Relaxed structures: I41/amd YSi2(001) on P-6m2 MoP(0001)

3 cells of YSi2(001) on 5 of MoP(0001), with [1-10] along [1-100]; the film is strained by +0.1% and −3.7% in the plane and +2.6% along its normal. The learned potential PET-MAD placed the film on the substrate, for up to three pairs of terminations. DFT then relaxed up to 6 Å on each side of the interface, with the rest of the substrate held and the rest of the film rigid, and the same atoms of each slab alone.

The interface (20 Mo, 20 P, 24 Si and 12 Y atoms), relaxed in r2SCAN+rVV10:
76
Lattice="0 5.5932 0 -8.073 -2.7966 0 0 0 40.32" pbc="T T F"
P -8.072 -0.935 7.161
P -4.843 -0.935 7.161
P -6.458 1.862 7.161
P -3.228 1.862 7.161
P -1.614 4.659 7.161
Mo -6.459 -0.003 8.752
Mo -3.23 -0.003 8.752
Mo -4.844 2.793 8.752
Mo -1.615 2.793 8.752
Mo 0 5.59 8.752
P -4.844 -0.932 10.34
P -6.458 1.864 10.34
P -3.229 1.864 10.34
P 0 1.864 10.34
P -1.615 4.661 10.34
Mo -6.458 0 11.935
Mo -3.229 0 11.935
Mo 0 0 11.935
Mo -4.844 2.797 11.935
Mo -1.615 2.797 11.935
P -4.838 -0.933 13.513
P -6.464 1.863 13.511
P -3.23 1.87 13.522
P -0.001 1.871 13.522
P -1.616 4.657 13.522
Mo -6.453 -0.011 15.1
Mo -3.22 0.009 15.111
Mo -0.013 0.009 15.104
Mo -4.849 2.786 15.101
Mo -1.615 2.794 15.098
P -4.805 -0.959 16.692
P -8.044 -0.912 16.747
P -6.505 1.837 16.683
P -1.615 4.66 16.718
P -3.26 1.894 16.752
Mo -1.609 2.79 18.208
Mo -6.347 -0.051 18.258
Mo -3.145 0.036 18.278
Mo -0.077 0.02 18.267
Mo -4.97 2.726 18.263
Si -4.477 -1.183 19.911
Si -6.844 1.613 19.932
Si -1.623 1.185 19.957
Y -7.033 -1.337 21.178
Y -4.286 1.458 21.203
Y -1.639 4.186 21.159
Si -4.325 -1.358 22.294
Si -7.005 1.445 22.318
Si -1.628 1.41 22.334
Si -2.973 -0.004 23.595
Si -0.282 2.82 23.602
Si -5.663 2.867 23.595
Y -5.663 0.037 24.812
Y -0.281 0.019 24.818
Y -2.976 2.81 24.816
Si -2.974 0.023 26.044
Si -5.665 2.82 26.044
Si -0.283 2.82 26.044
Si -7.004 -1.367 27.355
Si -4.313 1.43 27.355
Si -1.622 4.226 27.355
Y -4.314 -1.367 28.491
Y -7.005 1.43 28.491
Y -1.623 1.43 28.491
Si -7.005 -1.37 29.695
Si -4.314 1.427 29.695
Si -1.623 4.224 29.695
Si -5.665 0.031 30.985
Si -0.283 0.031 30.985
Si -2.974 2.828 30.985
Y -2.973 0.026 32.166
Y -5.663 2.823 32.166
Y -0.281 2.823 32.166
Si -5.666 0.022 33.286
Si -0.284 0.022 33.286
Si -2.975 2.819 33.286

The strained slab of I41/amd YSi2(001) alone (24 Si and 12 Y atoms), relaxed in r2SCAN+rVV10:
36
Lattice="0 5.5932 0 -8.073 -2.7966 0 0 0 26.88" pbc="T T F"
Si -4.318 -1.371 6.857
Si -7.009 1.426 6.857
Si -1.627 1.426 6.857
Y -7.009 -1.37 7.998
Y -4.318 1.426 7.998
Y -1.627 4.223 7.998
Si -4.318 -1.37 9.145
Si -7.009 1.427 9.145
Si -1.627 1.427 9.145
Si -2.971 0.027 10.425
Si -5.662 2.824 10.425
Si -0.28 2.824 10.425
Y -5.662 0.028 11.606
Y -0.28 0.028 11.606
Y -2.971 2.824 11.606
Si -2.973 0.027 12.78
Si -5.663 2.823 12.78
Si -0.281 2.823 12.78
Si -7.003 -1.364 14.091
Si -4.311 1.433 14.091
Si -1.62 4.229 14.091
Y -4.312 -1.364 15.227
Y -7.003 1.433 15.227
Y -1.621 1.433 15.227
Si -7.003 -1.366 16.431
Si -4.312 1.43 16.431
Si -1.621 4.227 16.431
Si -5.664 0.034 17.721
Si -0.282 0.034 17.721
Si -2.973 2.831 17.721
Y -2.971 0.029 18.901
Y -5.662 2.826 18.901
Y -0.28 2.826 18.901
Si -5.664 0.026 20.021
Si -0.282 0.025 20.021
Si -2.973 2.822 20.021
